Relaxed structures from a DFT study of InMe3 adsorbed on bare Cu(100)

They can include metastable forms and reference structures, such as a clean host or a free molecule. Learned potentials proposed many of the starting structures, and made any amorphous part.

A slab (C3Cu64H9In), relaxed in r2SCAN+rVV10 with the first 32 atoms held:
77
Lattice="10.07 0 0 0 10.07 0 0 0 26" pbc="T T F"
Cu 1.259 1.259 5
Cu 3.776 1.259 5
Cu 6.294 1.259 5
Cu 8.811 1.259 5
Cu 1.259 3.776 5
Cu 3.776 3.776 5
Cu 6.294 3.776 5
Cu 8.811 3.776 5
Cu 1.259 6.294 5
Cu 3.776 6.294 5
Cu 6.294 6.294 5
Cu 8.811 6.294 5
Cu 1.259 8.811 5
Cu 3.776 8.811 5
Cu 6.294 8.811 5
Cu 8.811 8.811 5
Cu 0 0 6.78
Cu 2.518 0 6.78
Cu 5.035 0 6.78
Cu 7.553 0 6.78
Cu 0 2.518 6.78
Cu 2.518 2.518 6.78
Cu 5.035 2.518 6.78
Cu 7.553 2.518 6.78
Cu 0 5.035 6.78
Cu 2.518 5.035 6.78
Cu 5.035 5.035 6.78
Cu 7.553 5.035 6.78
Cu 0 7.553 6.78
Cu 2.518 7.553 6.78
Cu 5.035 7.553 6.78
Cu 7.553 7.553 6.78
Cu 1.25 1.256 8.549
Cu 3.804 1.276 8.576
Cu 6.292 1.267 8.58
Cu 8.787 1.278 8.594
Cu 1.275 3.77 8.576
Cu 3.803 3.753 8.601
Cu 6.294 3.769 8.579
Cu 8.798 3.768 8.591
Cu 1.258 6.291 8.57
Cu 3.772 6.288 8.564
Cu 6.297 6.298 8.559
Cu 8.821 6.3 8.564
Cu 1.254 8.807 8.569
Cu 3.768 8.803 8.556
Cu 6.28 8.824 8.576
Cu 8.812 8.815 8.565
Cu 10.063 0.007 10.304
Cu 0.013 2.515 10.298
Cu 2.531 2.489 10.322
Cu 0.006 5.033 10.304
Cu 2.521 5.03 10.301
Cu 5.036 5.066 10.29
Cu 7.566 5.087 10.28
Cu 2.516 7.546 10.304
Cu 5.034 7.544 10.297
Cu 7.55 7.562 10.302
Cu 10.068 7.553 10.309
Cu 4.991 10.045 10.321
Cu 7.549 10.046 10.294
Cu 2.489 10.061 10.288
Cu 7.55 2.529 10.407
Cu 5.095 2.51 10.478
C 6.285 2.642 12.178
H 7.352 2.944 12.3
In 3.552 1.158 12.446
H 5.75 3.464 12.666
H 6.198 1.737 12.787
H 5.432 9.271 13.057
H 2.967 3.757 13.193
C 2.714 2.792 13.634
H 3.828 8.773 13.613
C 4.524 9.611 13.558
H 1.628 2.696 13.66
H 3.114 2.73 14.647
H 4.765 9.959 14.564

A slab (C3Cu64H9In), relaxed in r2SCAN+rVV10 with the first 32 atoms held:
77
Lattice="10.07 0 0 0 10.07 0 0 0 26" pbc="T T F"
Cu 1.259 1.259 5
Cu 3.776 1.259 5
Cu 6.294 1.259 5
Cu 8.811 1.259 5
Cu 1.259 3.776 5
Cu 3.776 3.776 5
Cu 6.294 3.776 5
Cu 8.811 3.776 5
Cu 1.259 6.294 5
Cu 3.776 6.294 5
Cu 6.294 6.294 5
Cu 8.811 6.294 5
Cu 1.259 8.811 5
Cu 3.776 8.811 5
Cu 6.294 8.811 5
Cu 8.811 8.811 5
Cu 0 0 6.78
Cu 2.518 0 6.78
Cu 5.035 0 6.78
Cu 7.553 0 6.78
Cu 0 2.518 6.78
Cu 2.518 2.518 6.78
Cu 5.035 2.518 6.78
Cu 7.553 2.518 6.78
Cu 0 5.035 6.78
Cu 2.518 5.035 6.78
Cu 5.035 5.035 6.78
Cu 7.553 5.035 6.78
Cu 0 7.553 6.78
Cu 2.518 7.553 6.78
Cu 5.035 7.553 6.78
Cu 7.553 7.553 6.78
Cu 6.303 3.78 8.549
Cu 1.259 1.267 8.579
Cu 3.75 1.282 8.601
Cu 6.278 1.265 8.576
Cu 8.825 1.268 8.591
Cu 1.261 3.768 8.58
Cu 3.749 3.76 8.576
Cu 8.836 3.758 8.594
Cu 1.273 6.282 8.575
Cu 3.785 6.302 8.556
Cu 6.299 6.298 8.569
Cu 8.811 6.291 8.565
Cu 1.256 8.808 8.559
Cu 3.781 8.818 8.564
Cu 6.295 8.814 8.57
Cu 8.802 8.806 8.565
Cu 5.032 0.004 10.3
Cu 7.547 0.002 10.304
Cu 5.023 2.545 10.321
Cu 7.54 2.521 10.298
Cu 5.064 5.044 10.289
Cu 7.56 5.028 10.304
Cu 0.005 5.061 10.294
Cu 2.562 5.061 10.321
Cu 0.003 7.544 10.302
Cu 2.519 7.561 10.297
Cu 5.037 7.559 10.304
Cu 7.555 7.553 10.309
Cu 2.517 10.04 10.29
Cu 10.057 10.019 10.28
Cu 0.003 2.507 10.407
Cu 2.458 2.527 10.478
C 1.268 2.405 12.179
H 0.2 2.106 12.302
In 4.011 3.869 12.447
H 1.802 1.585 12.67
H 1.356 3.313 12.784
H 2.161 5.849 13.07
H 4.58 1.258 13.169
C 4.82 2.216 13.63
C 3.07 5.5 13.564
H 3.776 6.331 13.607
H 5.904 2.314 13.687
H 4.394 2.264 14.633
H 2.836 5.161 14.574

A slab (C3Cu64H9In), relaxed in r2SCAN+rVV10 with the first 32 atoms held:
77
Lattice="10.07 0 0 0 10.07 0 0 0 26" pbc="T T F"
Cu 1.259 1.259 5
Cu 3.776 1.259 5
Cu 6.294 1.259 5
Cu 8.811 1.259 5
Cu 1.259 3.776 5
Cu 3.776 3.776 5
Cu 6.294 3.776 5
Cu 8.811 3.776 5
Cu 1.259 6.294 5
Cu 3.776 6.294 5
Cu 6.294 6.294 5
Cu 8.811 6.294 5
Cu 1.259 8.811 5
Cu 3.776 8.811 5
Cu 6.294 8.811 5
Cu 8.811 8.811 5
Cu 0 0 6.78
Cu 2.518 0 6.78
Cu 5.035 0 6.78
Cu 7.553 0 6.78
Cu 0 2.518 6.78
Cu 2.518 2.518 6.78
Cu 5.035 2.518 6.78
Cu 7.553 2.518 6.78
Cu 0 5.035 6.78
Cu 2.518 5.035 6.78
Cu 5.035 5.035 6.78
Cu 7.553 5.035 6.78
Cu 0 7.553 6.78
Cu 2.518 7.553 6.78
Cu 5.035 7.553 6.78
Cu 7.553 7.553 6.78
Cu 1.245 6.287 8.528
Cu 8.815 8.808 8.55
Cu 3.791 1.236 8.584
Cu 6.284 1.246 8.573
Cu 1.267 1.258 8.563
Cu 8.828 1.265 8.55
Cu 1.261 3.77 8.559
Cu 3.8 3.802 8.58
Cu 6.294 3.798 8.573
Cu 8.796 3.791 8.587
Cu 3.824 6.307 8.602
Cu 6.265 6.312 8.613
Cu 8.779 6.272 8.584
Cu 1.261 8.805 8.562
Cu 3.776 8.804 8.573
Cu 6.276 8.807 8.572
Cu 7.61 0.009 10.265
Cu 0.006 2.518 10.299
Cu 2.528 2.512 10.297
Cu 5.029 2.51 10.276
Cu 7.562 2.478 10.269
Cu 0.009 5.038 10.297
Cu 2.499 5.001 10.281
Cu 2.436 7.53 10.299
Cu 10.05 7.545 10.294
Cu 7.573 7.586 10.275
Cu 0.013 10.067 10.298
Cu 2.497 10.065 10.293
Cu 5.053 0.018 10.395
Cu 7.541 5.034 10.398
Cu 5.084 5.044 10.503
Cu 4.979 7.662 10.494
C 6.333 4.97 12.188
C 5.202 8.857 12.188
H 7.412 4.697 12.294
In 3.387 6.19 12.313
H 5.587 9.898 12.282
H 5.83 4.144 12.7
H 5.997 8.271 12.664
H 6.229 5.879 12.784
H 4.31 8.835 12.82
C 3.685 6.287 14.446
H 4.573 6.881 14.662
H 3.821 5.278 14.837
H 2.818 6.744 14.92

A slab (C3Cu64H9In), relaxed in r2SCAN+rVV10 with the first 32 atoms held:
77
Lattice="10.07 0 0 0 10.07 0 0 0 26" pbc="T T F"
Cu 1.259 1.259 5
Cu 3.776 1.259 5
Cu 6.294 1.259 5
Cu 8.811 1.259 5
Cu 1.259 3.776 5
Cu 3.776 3.776 5
Cu 6.294 3.776 5
Cu 8.811 3.776 5
Cu 1.259 6.294 5
Cu 3.776 6.294 5
Cu 6.294 6.294 5
Cu 8.811 6.294 5
Cu 1.259 8.811 5
Cu 3.776 8.811 5
Cu 6.294 8.811 5
Cu 8.811 8.811 5
Cu 0 0 6.78
Cu 2.518 0 6.78
Cu 5.035 0 6.78
Cu 7.553 0 6.78
Cu 0 2.518 6.78
Cu 2.518 2.518 6.78
Cu 5.035 2.518 6.78
Cu 7.553 2.518 6.78
Cu 0 5.035 6.78
Cu 2.518 5.035 6.78
Cu 5.035 5.035 6.78
Cu 7.553 5.035 6.78
Cu 0 7.553 6.78
Cu 2.518 7.553 6.78
Cu 5.035 7.553 6.78
Cu 7.553 7.553 6.78
Cu 1.283 1.279 8.594
Cu 3.778 1.268 8.581
Cu 6.267 1.276 8.576
Cu 8.819 1.256 8.55
Cu 1.272 3.768 8.59
Cu 3.776 3.769 8.579
Cu 6.268 3.753 8.601
Cu 8.795 3.769 8.577
Cu 1.249 6.3 8.564
Cu 3.774 6.298 8.559
Cu 6.299 6.287 8.563
Cu 8.813 6.291 8.57
Cu 1.258 8.815 8.565
Cu 3.791 8.825 8.576
Cu 6.302 8.803 8.555
Cu 8.817 8.807 8.569
Cu 0.008 0.007 10.304
Cu 7.538 2.488 10.326
Cu 10.058 2.515 10.298
Cu 7.549 5.03 10.3
Cu 10.064 5.033 10.304
Cu 2.504 5.088 10.28
Cu 5.035 5.067 10.29
Cu 5.037 7.544 10.296
Cu 7.554 7.546 10.304
Cu 0.002 7.553 10.309
Cu 2.52 7.562 10.302
Cu 2.521 10.047 10.294
Cu 5.079 10.045 10.321
Cu 7.582 10.059 10.288
Cu 2.52 2.53 10.407
Cu 4.974 2.511 10.479
C 3.784 2.654 12.178
H 2.719 2.966 12.297
In 6.504 1.145 12.443
H 4.326 3.474 12.663
H 3.864 1.751 12.79
H 4.585 9.289 13.042
H 7.363 3.698 13.129
H 6.175 8.767 13.617
C 5.494 9.617 13.55
C 7.372 2.743 13.656
H 8.406 2.48 13.886
H 6.801 2.823 14.582
H 5.249 9.973 14.552

A slab (C3Cu64H9In), relaxed in r2SCAN+rVV10 with the first 32 atoms held:
77
Lattice="10.07 0 0 0 10.07 0 0 0 26" pbc="T T F"
Cu 1.259 1.259 5
Cu 3.776 1.259 5
Cu 6.294 1.259 5
Cu 8.811 1.259 5
Cu 1.259 3.776 5
Cu 3.776 3.776 5
Cu 6.294 3.776 5
Cu 8.811 3.776 5
Cu 1.259 6.294 5
Cu 3.776 6.294 5
Cu 6.294 6.294 5
Cu 8.811 6.294 5
Cu 1.259 8.811 5
Cu 3.776 8.811 5
Cu 6.294 8.811 5
Cu 8.811 8.811 5
Cu 0 0 6.78
Cu 2.518 0 6.78
Cu 5.035 0 6.78
Cu 7.553 0 6.78
Cu 0 2.518 6.78
Cu 2.518 2.518 6.78
Cu 5.035 2.518 6.78
Cu 7.553 2.518 6.78
Cu 0 5.035 6.78
Cu 2.518 5.035 6.78
Cu 5.035 5.035 6.78
Cu 7.553 5.035 6.78
Cu 0 7.553 6.78
Cu 2.518 7.553 6.78
Cu 5.035 7.553 6.78
Cu 7.553 7.553 6.78
Cu 3.768 8.815 8.55
Cu 8.798 1.247 8.575
Cu 1.26 1.256 8.565
Cu 3.772 1.263 8.569
Cu 6.285 1.267 8.555
Cu 1.268 3.77 8.564
Cu 3.775 3.779 8.57
Cu 6.289 3.783 8.564
Cu 8.815 3.773 8.559
Cu 1.246 6.303 8.591
Cu 3.792 6.3 8.576
Cu 6.32 6.317 8.6
Cu 8.812 6.302 8.579
Cu 1.234 8.792 8.594
Cu 6.321 8.795 8.576
Cu 8.81 8.803 8.58
Cu 5.007 0.009 10.289
Cu 7.51 0.026 10.319
Cu 10.066 0.025 10.294
Cu 2.516 2.518 10.309
Cu 5.034 2.524 10.303
Cu 7.551 2.527 10.297
Cu 10.068 2.509 10.302
Cu 0.014 4.983 10.28
Cu 2.524 5.037 10.304
Cu 5.038 5.04 10.3
Cu 7.553 5.005 10.29
Cu 2.53 7.556 10.299
Cu 5.048 7.582 10.323
Cu 2.51 10.063 10.305
Cu 10.067 7.541 10.407
Cu 7.612 7.562 10.478
C 8.798 7.426 12.178
H 9.867 7.126 12.298
In 6.071 8.912 12.445
H 8.265 6.602 12.665
H 8.711 8.329 12.791
H 7.917 0.823 13.069
H 5.411 6.306 13.132
C 7.002 0.482 13.557
H 6.299 1.316 13.585
C 5.288 7.26 13.646
H 4.225 7.429 13.823
H 7.225 0.152 14.573
H 5.819 7.242 14.599

A slab (C3Cu64H9In), relaxed in r2SCAN+rVV10 with the first 32 atoms held:
77
Lattice="10.07 0 0 0 10.07 0 0 0 26" pbc="T T F"
Cu 1.259 1.259 5
Cu 3.776 1.259 5
Cu 6.294 1.259 5
Cu 8.811 1.259 5
Cu 1.259 3.776 5
Cu 3.776 3.776 5
Cu 6.294 3.776 5
Cu 8.811 3.776 5
Cu 1.259 6.294 5
Cu 3.776 6.294 5
Cu 6.294 6.294 5
Cu 8.811 6.294 5
Cu 1.259 8.811 5
Cu 3.776 8.811 5
Cu 6.294 8.811 5
Cu 8.811 8.811 5
Cu 0 0 6.78
Cu 2.518 0 6.78
Cu 5.035 0 6.78
Cu 7.553 0 6.78
Cu 0 2.518 6.78
Cu 2.518 2.518 6.78
Cu 5.035 2.518 6.78
Cu 7.553 2.518 6.78
Cu 0 5.035 6.78
Cu 2.518 5.035 6.78
Cu 5.035 5.035 6.78
Cu 7.553 5.035 6.78
Cu 0 7.553 6.78
Cu 2.518 7.553 6.78
Cu 5.035 7.553 6.78
Cu 7.553 7.553 6.78
Cu 6.297 8.82 8.55
Cu 1.253 1.249 8.564
Cu 3.785 1.272 8.59
Cu 6.275 1.283 8.594
Cu 8.808 1.258 8.565
Cu 1.255 3.773 8.559
Cu 3.784 3.776 8.579
Cu 6.286 3.778 8.58
Cu 8.799 3.791 8.576
Cu 1.265 6.299 8.564
Cu 3.8 6.268 8.601
Cu 6.277 6.267 8.576
Cu 8.819 6.302 8.555
Cu 1.261 8.813 8.57
Cu 3.783 8.795 8.577
Cu 8.816 8.816 8.57
Cu 0 0.002 10.309
Cu 7.546 0.007 10.304
Cu 2.466 2.504 10.28
Cu 7.577 2.521 10.294
Cu 10.061 2.52 10.302
Cu 0.009 5.037 10.297
Cu 2.486 5.035 10.29
Cu 7.578 5.079 10.321
Cu 2.522 7.549 10.301
Cu 5.064 7.54 10.322
Cu 0.007 7.554 10.304
Cu 7.562 7.581 10.289
Cu 2.52 10.065 10.304
Cu 5.038 10.058 10.298
Cu 5.024 2.52 10.407
Cu 5.043 4.975 10.478
C 4.909 3.786 12.178
H 4.606 2.719 12.299
In 6.393 6.516 12.445
H 4.087 4.322 12.665
H 5.813 3.872 12.789
H 8.347 4.637 13.066
H 3.789 7.134 13.16
C 8.01 5.55 13.561
H 8.851 6.243 13.609
C 4.75 7.341 13.631
H 4.875 8.421 13.71
H 7.664 5.318 14.57
H 4.781 6.894 14.627

A slab (C3Cu64H9In), relaxed in r2SCAN+rVV10 with the first 32 atoms held:
77
Lattice="10.07 0 0 0 10.07 0 0 0 26" pbc="T T F"
Cu 1.259 1.259 5
Cu 3.776 1.259 5
Cu 6.294 1.259 5
Cu 8.811 1.259 5
Cu 1.259 3.776 5
Cu 3.776 3.776 5
Cu 6.294 3.776 5
Cu 8.811 3.776 5
Cu 1.259 6.294 5
Cu 3.776 6.294 5
Cu 6.294 6.294 5
Cu 8.811 6.294 5
Cu 1.259 8.811 5
Cu 3.776 8.811 5
Cu 6.294 8.811 5
Cu 8.811 8.811 5
Cu 0 0 6.78
Cu 2.518 0 6.78
Cu 5.035 0 6.78
Cu 7.553 0 6.78
Cu 0 2.518 6.78
Cu 2.518 2.518 6.78
Cu 5.035 2.518 6.78
Cu 7.553 2.518 6.78
Cu 0 5.035 6.78
Cu 2.518 5.035 6.78
Cu 5.035 5.035 6.78
Cu 7.553 5.035 6.78
Cu 0 7.553 6.78
Cu 2.518 7.553 6.78
Cu 5.035 7.553 6.78
Cu 7.553 7.553 6.78
Cu 6.291 8.82 8.549
Cu 1.265 1.25 8.564
Cu 3.78 1.258 8.565
Cu 6.313 1.284 8.594
Cu 8.802 1.272 8.591
Cu 1.262 3.774 8.559
Cu 3.789 3.791 8.576
Cu 6.302 3.778 8.58
Cu 8.804 3.776 8.579
Cu 1.253 6.299 8.564
Cu 3.768 6.302 8.555
Cu 6.311 6.267 8.575
Cu 8.788 6.268 8.601
Cu 1.257 8.813 8.57
Cu 3.772 8.817 8.569
Cu 8.805 8.796 8.576
Cu 2.518 0.002 10.309
Cu 5.042 0.008 10.304
Cu 0.051 2.505 10.281
Cu 2.526 2.52 10.302
Cu 5.01 2.522 10.294
Cu 0.031 5.035 10.29
Cu 2.509 5.037 10.297
Cu 5.01 5.079 10.32
Cu 7.525 7.54 10.322
Cu 10.066 7.55 10.3
Cu 2.511 7.554 10.303
Cu 5.026 7.582 10.288
Cu 7.549 10.058 10.298
Cu 10.068 10.065 10.304
Cu 7.563 2.521 10.408
Cu 7.543 4.976 10.478
C 7.664 3.786 12.179
H 7.968 2.719 12.305
In 6.197 6.532 12.447
H 8.481 4.325 12.669
H 6.755 3.873 12.781
H 4.216 4.682 13.069
H 8.802 7.192 13.134
C 4.562 5.593 13.56
H 3.73 6.298 13.597
C 7.846 7.332 13.641
H 7.684 8.4 13.794
H 4.897 5.364 14.573
H 7.857 6.821 14.605

A slab (C3Cu64H9In), relaxed in r2SCAN+rVV10 with the first 32 atoms held:
77
Lattice="10.07 0 0 0 10.07 0 0 0 26" pbc="T T F"
Cu 1.259 1.259 5
Cu 3.776 1.259 5
Cu 6.294 1.259 5
Cu 8.811 1.259 5
Cu 1.259 3.776 5
Cu 3.776 3.776 5
Cu 6.294 3.776 5
Cu 8.811 3.776 5
Cu 1.259 6.294 5
Cu 3.776 6.294 5
Cu 6.294 6.294 5
Cu 8.811 6.294 5
Cu 1.259 8.811 5
Cu 3.776 8.811 5
Cu 6.294 8.811 5
Cu 8.811 8.811 5
Cu 0 0 6.78
Cu 2.518 0 6.78
Cu 5.035 0 6.78
Cu 7.553 0 6.78
Cu 0 2.518 6.78
Cu 2.518 2.518 6.78
Cu 5.035 2.518 6.78
Cu 7.553 2.518 6.78
Cu 0 5.035 6.78
Cu 2.518 5.035 6.78
Cu 5.035 5.035 6.78
Cu 7.553 5.035 6.78
Cu 0 7.553 6.78
Cu 2.518 7.553 6.78
Cu 5.035 7.553 6.78
Cu 7.553 7.553 6.78
Cu 3.784 6.308 8.528
Cu 1.262 8.808 8.55
Cu 1.263 1.277 8.571
Cu 3.758 1.288 8.613
Cu 6.273 1.259 8.573
Cu 8.824 1.269 8.574
Cu 3.764 3.729 8.603
Cu 1.267 3.777 8.573
Cu 6.268 3.752 8.58
Cu 8.835 3.762 8.584
Cu 1.265 6.292 8.562
Cu 6.3 6.292 8.559
Cu 8.812 6.285 8.563
Cu 3.799 8.844 8.585
Cu 6.279 8.827 8.587
Cu 8.805 8.795 8.55
Cu 7.56 2.524 10.277
Cu 7.558 5.025 10.297
Cu 0.006 5.056 10.292
Cu 2.54 5.117 10.297
Cu 5.07 5.054 10.282
Cu 0.003 7.54 10.298
Cu 5.032 7.543 10.297
Cu 7.552 7.547 10.299
Cu 2.525 7.573 10.294
Cu 2.484 10.05 10.275
Cu 10.061 10.013 10.264
Cu 7.592 10.061 10.269
Cu 5.037 0.011 10.398
Cu 10.053 2.5 10.396
Cu 5.026 2.469 10.504
Cu 2.409 2.574 10.493
C 5.096 1.216 12.188
C 1.216 2.348 12.188
H 5.376 0.139 12.296
H 0.172 1.967 12.281
In 3.877 4.166 12.312
H 1.798 1.549 12.661
H 5.917 1.725 12.704
H 4.183 1.315 12.78
H 1.241 3.237 12.823
C 3.766 3.877 14.446
H 3.253 2.939 14.658
H 4.774 3.84 14.86
H 3.218 4.701 14.901

A slab (C3Cu64H9In), relaxed in rev-vdW-DF2 with the first 32 atoms held:
77
Lattice="10.204 0 0 0 10.204 0 0 0 26.3458" pbc="T T F"
Cu 1.276 1.276 5.066
Cu 3.826 1.276 5.066
Cu 6.378 1.276 5.066
Cu 8.928 1.276 5.066
Cu 1.276 3.826 5.066
Cu 3.826 3.826 5.066
Cu 6.378 3.826 5.066
Cu 8.928 3.826 5.066
Cu 1.276 6.378 5.066
Cu 3.826 6.378 5.066
Cu 6.378 6.378 5.066
Cu 8.928 6.378 5.066
Cu 1.276 8.928 5.066
Cu 3.826 8.928 5.066
Cu 6.378 8.928 5.066
Cu 8.928 8.928 5.066
Cu 0 0 6.87
Cu 2.551 0 6.87
Cu 5.102 0 6.87
Cu 7.653 0 6.87
Cu 0 2.551 6.87
Cu 2.551 2.551 6.87
Cu 5.102 2.551 6.87
Cu 7.653 2.551 6.87
Cu 0 5.102 6.87
Cu 2.551 5.102 6.87
Cu 5.102 5.102 6.87
Cu 7.653 5.102 6.87
Cu 0 7.653 6.87
Cu 2.551 7.653 6.87
Cu 5.102 7.653 6.87
Cu 7.653 7.653 6.87
Cu 1.263 6.37 8.638
Cu 1.283 1.276 8.673
Cu 3.841 1.253 8.694
Cu 6.367 1.262 8.683
Cu 8.947 1.283 8.659
Cu 1.276 3.819 8.668
Cu 6.376 3.85 8.684
Cu 8.911 3.842 8.699
Cu 3.852 3.855 8.692
Cu 3.877 6.391 8.718
Cu 6.346 6.398 8.725
Cu 8.895 6.354 8.694
Cu 1.277 8.923 8.671
Cu 3.826 8.92 8.683
Cu 6.36 8.926 8.68
Cu 8.934 8.927 8.658
Cu 7.711 0.009 10.395
Cu 2.562 2.543 10.431
Cu 5.098 2.546 10.408
Cu 7.661 2.511 10.401
Cu 0.005 2.551 10.435
Cu 0.005 5.104 10.43
Cu 2.53 5.062 10.409
Cu 2.47 7.636 10.429
Cu 10.184 7.645 10.428
Cu 7.675 7.69 10.403
Cu 0.012 10.202 10.434
Cu 2.529 10.199 10.424
Cu 5.118 0.018 10.524
Cu 7.636 5.103 10.529
Cu 5.156 5.122 10.649
Cu 5.048 7.774 10.633
C 6.416 5.063 12.345
C 5.255 8.987 12.339
H 7.497 4.783 12.462
In 3.38 6.261 12.475
H 5.642 10.031 12.454
H 6.046 8.381 12.811
H 5.894 4.244 12.866
H 6.305 5.995 12.917
H 4.343 8.95 12.952
C 3.686 6.396 14.625
H 4.628 6.924 14.822
H 3.732 5.384 15.047
H 2.85 6.946 15.075

A slab (C3Cu64H9In), relaxed in vdW-DF2 with the first 32 atoms held:
77
Lattice="10.6168 0 0 0 10.6168 0 0 0 27.4118" pbc="T T F"
Cu 1.327 1.327 5.271
Cu 3.981 1.327 5.271
Cu 6.636 1.327 5.271
Cu 9.289 1.327 5.271
Cu 1.327 3.981 5.271
Cu 3.981 3.981 5.271
Cu 6.636 3.981 5.271
Cu 9.289 3.981 5.271
Cu 1.327 6.636 5.271
Cu 3.981 6.636 5.271
Cu 6.636 6.636 5.271
Cu 9.289 6.636 5.271
Cu 1.327 9.289 5.271
Cu 3.981 9.289 5.271
Cu 6.636 9.289 5.271
Cu 9.289 9.289 5.271
Cu 0 0 7.148
Cu 2.655 0 7.148
Cu 5.308 0 7.148
Cu 7.963 0 7.148
Cu 0 2.655 7.148
Cu 2.655 2.655 7.148
Cu 5.308 2.655 7.148
Cu 7.963 2.655 7.148
Cu 0 5.308 7.148
Cu 2.655 5.308 7.148
Cu 5.308 5.308 7.148
Cu 7.963 5.308 7.148
Cu 0 7.963 7.148
Cu 2.655 7.963 7.148
Cu 5.308 7.963 7.148
Cu 7.963 7.963 7.148
Cu 1.32 1.327 9.018
Cu 3.967 1.327 9.004
Cu 6.646 1.327 9.006
Cu 9.31 1.327 9.009
Cu 1.336 3.98 9.021
Cu 9.289 3.976 9.014
Cu 1.328 6.636 8.989
Cu 9.271 6.636 9.012
Cu 1.335 9.291 9.021
Cu 9.289 9.296 9.014
Cu 4.006 4.035 9.066
Cu 6.609 4.023 9.055
Cu 4.043 6.636 9.105
Cu 6.561 6.636 9.139
Cu 4.007 9.237 9.066
Cu 6.609 9.248 9.055
Cu 2.647 0.006 10.833
Cu 7.985 0.018 10.805
Cu 5.301 0.056 10.807
Cu 2.647 2.648 10.833
Cu 5.3 2.598 10.807
Cu 7.985 2.637 10.805
Cu 2.591 5.289 10.849
Cu 8.012 5.306 10.829
Cu 10.605 5.31 10.834
Cu 2.591 7.983 10.848
Cu 8.012 7.966 10.829
Cu 10.605 7.962 10.833
Cu 0.001 0.001 10.856
Cu 0.002 2.654 10.856
Cu 5.372 5.155 11.297
Cu 5.372 8.116 11.297
In 3.516 6.635 12.984
H 6.63 3.891 13.159
C 5.865 4.664 13.244
C 5.861 8.607 13.245
H 6.643 9.363 13.161
H 5.035 4.247 13.818
H 6.295 5.514 13.776
H 6.269 7.753 13.788
H 5.034 9.044 13.808
C 3.518 6.653 15.218
H 2.896 5.831 15.571
H 4.542 6.534 15.567
H 3.109 7.605 15.554
